Relaxed surfaces of FeGa3Zn8N3O9 (P1)

Miller indices refer to the conventional cell with roughly a = 6.4 Å, b = 8.6 Å, c = 5.2 Å, alpha = 90.0°, beta = 90.0°, gamma = 79.2°. A slab's termination, or an adsorbate's site, needn't be the most stable one. Unless it was free, the lattice is the bulk crystal's, which may come from another functional.

A (010) slab (4 Fe, 12 Ga, 12 N, 36 O and 32 Zn atoms), relaxed in r2SCAN with the first 32 atoms held:
96
Lattice="8.3099 0 0 1.7121 8.1296 0 0 0 29.0502" pbc="T T F"
O 7.939 0.46 12.603
Zn 6.686 2.002 12.624
O 2.135 2.494 12.609
Zn 0.883 4.036 12.621
O 4.64 4.525 12.603
Zn 3.388 6.067 12.624
O 7.146 6.559 12.609
Zn 5.894 8.1 12.621
O 5.034 1.478 13.536
Zn 3.792 3.013 13.536
O 1.735 5.543 13.536
Zn 8.803 7.078 13.536
Zn 1.252 1.019 13.604
O 7.539 3.513 13.604
Zn 6.263 5.084 13.604
O 4.24 7.578 13.604
Ga 7.897 3.072 15.446
Ga 4.598 7.137 15.446
Fe 5.35 1.097 15.507
N 0.801 1.578 15.465
O 3.39 3.512 15.496
Fe 2.051 5.162 15.507
N 5.812 5.642 15.465
O 8.401 7.577 15.496
Ga 0.051 0.029 16.324
N 3.669 0.53 16.284
Ga 2.473 1.994 16.319
N 6.25 2.621 16.293
Ga 5.062 4.094 16.324
N 8.68 4.594 16.284
Ga 7.484 6.059 16.319
N 2.951 6.686 16.293
N 7.838 0.581 7.15
N 4.539 4.645 7.15
Ga 6.696 1.986 7.343
O 2.092 2.544 7.286
Ga 3.398 6.051 7.343
O 7.103 6.609 7.286
Fe 0.893 4.022 7.401
Fe 5.904 8.087 7.401
Ga 1.2 0.993 7.891
N 4.964 1.622 7.907
Ga 3.793 3.097 7.896
N 7.413 3.609 7.896
Ga 6.211 5.058 7.891
N 1.665 5.687 7.907
Ga 8.804 7.161 7.896
N 4.114 7.674 7.896
Zn 5.386 1.013 9.793
O 0.88 1.484 9.77
Zn 7.925 3.07 9.78
O 3.378 3.512 9.774
Zn 2.087 5.077 9.793
O 5.891 5.549 9.77
Zn 4.626 7.135 9.78
O 8.389 7.577 9.774
Zn 2.52 2.013 10.738
Zn 5.039 4.036 10.733
Zn 7.531 6.078 10.738
Zn 1.74 8.101 10.733
O 3.765 0.472 10.787
O 6.296 2.495 10.768
O 8.776 4.537 10.787
O 2.997 6.56 10.768
O 7.914 0.478 18.118
O 2.126 2.524 18.115
O 4.615 4.542 18.118
O 7.137 6.589 18.115
Zn 4.125 0.043 18.167
Zn 6.633 2.076 18.172
Zn 9.136 4.108 18.167
Zn 3.334 6.141 18.172
Zn 1.285 0.986 19.079
Zn 3.79 3.014 19.086
Zn 6.296 5.05 19.079
Zn 8.801 7.079 19.086
O 5.028 1.49 19.158
O 7.534 3.526 19.168
O 1.729 5.555 19.158
O 4.235 7.591 19.168
O 0.869 1.497 20.959
O 3.374 3.53 20.965
O 5.88 5.562 20.959
O 8.385 7.595 20.965
Zn 5.427 0.998 21.112
Zn 7.935 3.032 21.115
Zn 2.128 5.063 21.112
Zn 4.636 7.097 21.115
Zn 2.642 1.87 21.613
Zn 5.15 3.902 21.612
Zn 7.653 5.935 21.613
Zn 1.851 7.966 21.612
O 3.786 0.464 21.932
O 6.292 2.493 21.93
O 8.797 4.529 21.932
O 2.993 6.558 21.93

A (110) slab (4 Fe, 12 Ga, 12 N, 36 O and 32 Zn atoms), relaxed in r2SCAN with the first 48 atoms held:
96
Lattice="10.47 0 0 -5.2467 9.6722 0 0 0 23.5053" pbc="T T F"
Zn 2.668 0.004 9.913
Zn 7.903 0.004 9.913
N -0.71 3.273 9.887
Ga 2.6 3.257 9.897
N 4.525 3.273 9.887
Ga 7.835 3.257 9.897
Zn -2.64 6.401 9.942
Zn 2.595 6.401 9.942
O -0.593 9.665 9.919
O 4.642 9.665 9.919
O -0.599 6.39 9.96
O 4.636 6.39 9.96
Zn 0.008 1.662 10.82
O 2.031 1.662 10.819
Zn 5.243 1.662 10.82
O 7.266 1.662 10.819
Ga 0.02 4.796 10.807
N 1.912 4.773 10.828
Ga 5.255 4.796 10.807
N 7.147 4.773 10.828
O -3.212 8.075 10.845
Zn 0.047 8.063 10.848
O 2.023 8.075 10.845
Zn 5.282 8.063 10.848
O -0.581 1.601 12.716
Zn 2.668 1.62 12.707
O 4.654 1.601 12.716
Zn 7.903 1.62 12.707
O -0.582 4.912 12.664
Fe 2.528 4.921 12.658
O 4.653 4.912 12.664
Fe 7.763 4.921 12.658
Zn -2.639 8.002 12.741
O -0.6 7.989 12.738
Zn 2.596 8.002 12.741
O 4.635 7.989 12.738
O 2.034 0.015 13.623
O 7.269 0.015 13.623
Zn 0.059 3.216 13.645
O 2.033 3.216 13.648
Zn 5.294 3.216 13.645
O 7.268 3.216 13.648
Zn -5.189 9.668 13.64
Zn 0.046 9.668 13.64
N -3.325 6.425 13.709
N 1.91 6.425 13.709
Ga 0.019 6.459 13.696
Ga 5.254 6.459 13.696
O -0.634 1.689 7.248
O 4.601 1.689 7.248
O -0.617 4.768 7.198
O 4.618 4.768 7.198
O -0.585 8.05 7.151
O 4.65 8.05 7.151
Fe 2.743 1.617 7.449
Fe 7.978 1.617 7.449
Zn -2.491 4.758 7.386
Zn 2.744 4.758 7.386
Zn -2.418 8.029 7.365
Zn 2.817 8.029 7.365
Zn 0.027 6.429 7.949
Zn 5.262 6.429 7.949
Zn 0.015 0.001 7.976
Zn 5.25 0.001 7.976
O -3.23 6.436 7.997
O 2.005 6.436 7.997
O -3.257 9.618 8
O 1.978 9.618 8
Ga 0.004 3.241 8.068
N 1.892 3.201 8.086
Ga 5.239 3.241 8.068
N 7.127 3.201 8.086
O -0.6 3.22 15.529
O 4.635 3.22 15.529
N -0.74 6.488 15.48
N 4.495 6.488 15.48
Zn 2.647 3.234 15.591
Zn 7.882 3.234 15.591
Ga -2.667 6.487 15.576
Ga 2.568 6.487 15.576
O -0.628 9.613 15.577
O 4.607 9.613 15.577
Zn -2.659 9.618 15.664
Zn 2.576 9.618 15.664
Zn 0.211 1.599 16.164
Zn 5.446 1.599 16.164
Zn 0.14 4.89 16.162
Zn 5.375 4.89 16.162
Ga 0.153 8.009 16.178
Ga 5.389 8.009 16.178
O 2.039 1.627 16.408
O 7.274 1.627 16.408
O 2.005 4.881 16.361
O 7.24 4.881 16.361
N -3.311 8.003 16.485
N 1.924 8.003 16.485

A (100) slab (4 Fe, 12 Ga, 12 N, 36 O and 32 Zn atoms), relaxed in r2SCAN with the first 36 atoms held:
96
Lattice="8.5305 0 0 0.0126 10.47 0 0 0 26.0725" pbc="T T F"
O 1.209 3.2 11.257
Zn 1.213 5.175 11.255
O 1.216 8.435 11.257
Zn 1.219 10.41 11.255
O 3.132 0.578 11.624
Fe 3.146 2.703 11.626
O 3.138 5.813 11.624
Fe 3.152 7.938 11.626
O 6.716 3.204 12.323
Zn 6.708 5.18 12.316
O 6.723 8.439 12.323
Zn 6.714 10.415 12.316
O 8.522 0.582 12.664
Zn 0.005 2.568 12.667
O 8.528 5.817 12.664
Zn 0.012 7.803 12.667
N 3.594 3.321 13.406
Ga 3.63 5.212 13.418
N 3.6 8.556 13.406
Ga 3.636 10.447 13.418
O 5.408 0.593 13.696
Zn 5.418 2.633 13.707
O 5.415 5.828 13.696
Zn 5.425 7.868 13.707
O 0.666 3.204 14.437
Zn 0.668 5.228 14.438
O 0.672 8.439 14.437
Zn 0.674 10.463 14.438
N 2.491 0.708 14.789
Ga 2.474 2.634 14.786
N 2.497 5.943 14.789
Ga 2.48 7.869 14.786
O 6.115 3.205 15.478
Zn 6.092 5.182 15.478
O 6.122 8.44 15.478
Zn 6.098 10.417 15.478
N 4.805 3.306 6.975
N 4.811 8.541 6.975
Ga 4.984 5.072 7.322
Ga 4.99 10.307 7.322
O 6.628 0.622 7.433
O 6.634 5.857 7.433
Zn 6.429 2.516 7.535
Zn 6.435 7.751 7.535
O 1.879 3.219 8.128
O 1.885 8.454 8.128
Ga 3.65 2.647 8.343
Zn 1.987 5.089 8.34
Ga 3.657 7.882 8.343
Zn 1.993 10.324 8.34
N 3.712 0.718 8.461
N 3.718 5.953 8.461
O 7.346 3.188 9.14
Zn 7.35 5.16 9.112
O 7.352 8.423 9.14
Zn 7.356 10.395 9.112
O 0.608 0.583 9.492
Zn 0.641 2.567 9.456
O 0.615 5.818 9.492
Zn 0.647 7.802 9.456
N 4.216 3.306 10.125
N 4.223 8.541 10.125
Ga 4.286 5.205 10.179
Ga 4.292 10.44 10.179
Zn 6.03 2.633 10.549
Zn 6.037 7.868 10.549
O 6.032 0.589 10.554
O 6.038 5.824 10.554
O 7.897 0.575 15.843
Zn 7.926 2.559 15.829
O 7.903 5.81 15.843
Zn 7.933 7.794 15.829
N 2.997 3.335 16.491
Ga 3.02 5.219 16.503
N 3.003 8.57 16.491
Ga 3.026 10.454 16.503
O 4.787 0.606 16.885
Zn 4.773 2.635 16.913
O 4.793 5.841 16.885
Zn 4.779 7.87 16.913
Fe 1.702 2.512 17.627
Fe 1.708 7.747 17.627
O 8.469 3.246 17.679
Zn 0.053 5.222 17.688
O 8.475 8.481 17.679
Zn 0.06 10.457 17.688
O 1.873 0.645 17.816
O 1.879 5.88 17.816
Zn 5.691 5.064 18.456
Zn 5.697 10.299 18.456
O 5.412 3.239 18.649
O 5.418 8.474 18.649
Zn 7.085 2.444 18.787
Zn 7.091 7.679 18.787
O 7.297 0.613 18.99
O 7.303 5.848 18.99

A (120) slab (6 Fe, 18 Ga, 18 N, 54 O and 48 Zn atoms), relaxed in r2SCAN with the first 64 atoms held:
144
Lattice="10.47 0 0 -0.0133 14.0571 0 0 0 26.5415" pbc="T T F"
O 4.654 1.843 10.931
O 9.889 1.843 10.931
Zn 2.668 1.856 10.915
Zn 7.903 1.856 10.915
Zn 0.059 3.693 11.141
O 2.033 3.695 11.144
Zn 5.294 3.693 11.141
O 7.268 3.695 11.144
Ga 2.598 7.423 11.531
N 4.524 7.434 11.515
Ga 7.833 7.423 11.531
N 9.759 7.434 11.515
Ga 0.019 9.197 11.754
N 1.911 9.183 11.782
Ga 5.254 9.197 11.754
N 7.146 9.183 11.782
Zn 2.594 12.907 12.254
O 4.634 12.894 12.256
Zn 7.829 12.907 12.254
O 9.869 12.894 12.256
Zn 0.057 0.737 12.417
O 2.034 0.747 12.393
Zn 5.292 0.737 12.417
O 7.269 0.747 12.393
Zn 2.667 4.444 12.838
O 4.653 4.436 12.848
Zn 7.902 4.444 12.838
O 9.888 4.436 12.848
Zn 0.006 6.326 13.011
O 2.03 6.326 13.01
Zn 5.241 6.326 13.011
O 7.265 6.326 13.01
Fe 2.527 10.047 13.402
O 4.651 10.041 13.411
Fe 7.762 10.047 13.402
O 9.886 10.041 13.411
Ga 0.017 11.871 13.744
Ga 5.252 11.871 13.744
N 1.908 11.845 13.769
N 7.143 11.845 13.769
O 4.646 1.447 14.188
O 9.881 1.447 14.188
Zn 2.605 1.45 14.166
Zn 7.84 1.45 14.166
Zn 0.057 3.335 14.337
O 2.033 3.346 14.33
Zn 5.292 3.335 14.337
O 7.268 3.346 14.33
Zn 2.666 7.038 14.759
O 4.653 7.024 14.775
Zn 7.901 7.038 14.759
O 9.888 7.024 14.775
Zn 0.057 8.875 14.986
O 2.032 8.876 14.988
Zn 5.292 8.875 14.986
O 7.267 8.876 14.988
Ga 2.597 12.605 15.375
N 4.522 12.616 15.36
Ga 7.832 12.605 15.375
N 9.757 12.616 15.36
Ga 0.031 0.322 15.599
N 1.922 0.308 15.627
Ga 5.266 0.322 15.599
N 7.157 0.308 15.627
O 4.655 10.712 7.115
O 9.89 10.712 7.115
Zn 2.828 10.961 7.333
Zn 8.063 10.961 7.333
O 2.044 12.65 7.258
O 7.279 12.65 7.258
Zn 0.232 12.349 7.497
Zn 5.467 12.349 7.497
O 4.62 7.718 8.459
O 9.855 7.718 8.459
Zn 0.059 9.514 8.47
Zn 5.294 9.514 8.47
O 2.034 9.646 8.515
O 7.269 9.646 8.515
Zn 2.745 7.859 8.636
Zn 7.98 7.859 8.636
Zn 2.672 13.464 8.907
Zn 7.907 13.464 8.907
O 4.651 13.325 8.99
O 9.886 13.325 8.99
O 2.059 1.181 9.224
O 7.294 1.181 9.224
Zn 0.236 0.954 9.432
Zn 5.471 0.954 9.432
O 4.633 4.903 9.746
O 9.868 4.903 9.746
Fe 2.765 4.964 9.921
Fe 8 4.964 9.921
Ga 0.014 6.665 9.862
N 1.904 6.672 9.879
Ga 5.249 6.665 9.862
N 7.139 6.672 9.879
O 4.64 10.321 10.341
O 9.875 10.321 10.341
Zn 2.604 10.367 10.345
Zn 7.839 10.367 10.345
Zn 0.06 12.177 10.5
O 2.037 12.25 10.451
Zn 5.295 12.177 10.5
O 7.272 12.25 10.451
Zn 2.62 4.039 16.096
O 4.661 4.015 16.093
Zn 7.854 4.039 16.096
O 9.896 4.015 16.093
Zn 0.078 5.877 16.232
Zn 5.313 5.877 16.232
O 2.049 5.933 16.264
O 7.284 5.933 16.264
Zn 0.151 11.42 16.623
Zn 5.386 11.42 16.623
O 4.65 9.632 16.713
O 9.885 9.632 16.713
Zn 2.66 9.679 16.761
Zn 7.895 9.679 16.761
O 2.021 11.5 16.781
O 7.256 11.5 16.781
Fe 2.69 1.332 17.036
Fe 7.925 1.332 17.036
O 4.603 1.207 17.124
O 9.838 1.207 17.124
Ga 0.012 2.902 17.615
N 1.895 2.947 17.65
Ga 5.247 2.902 17.616
N 7.13 2.947 17.65
Zn 0.224 8.374 17.928
Zn 5.459 8.374 17.928
O 4.644 6.637 18.057
O 9.879 6.637 18.057
Zn 2.619 6.717 18.166
Zn 7.854 6.718 18.166
O 2.05 8.54 18.156
O 7.285 8.54 18.156
Ga 2.683 3.961 19.032
Ga 7.918 3.961 19.032
N 4.495 3.727 19.136
N 9.73 3.727 19.136
Ga 0.166 5.321 19.227
Ga 5.401 5.321 19.227
N 1.925 5.553 19.574
N 7.16 5.553 19.573
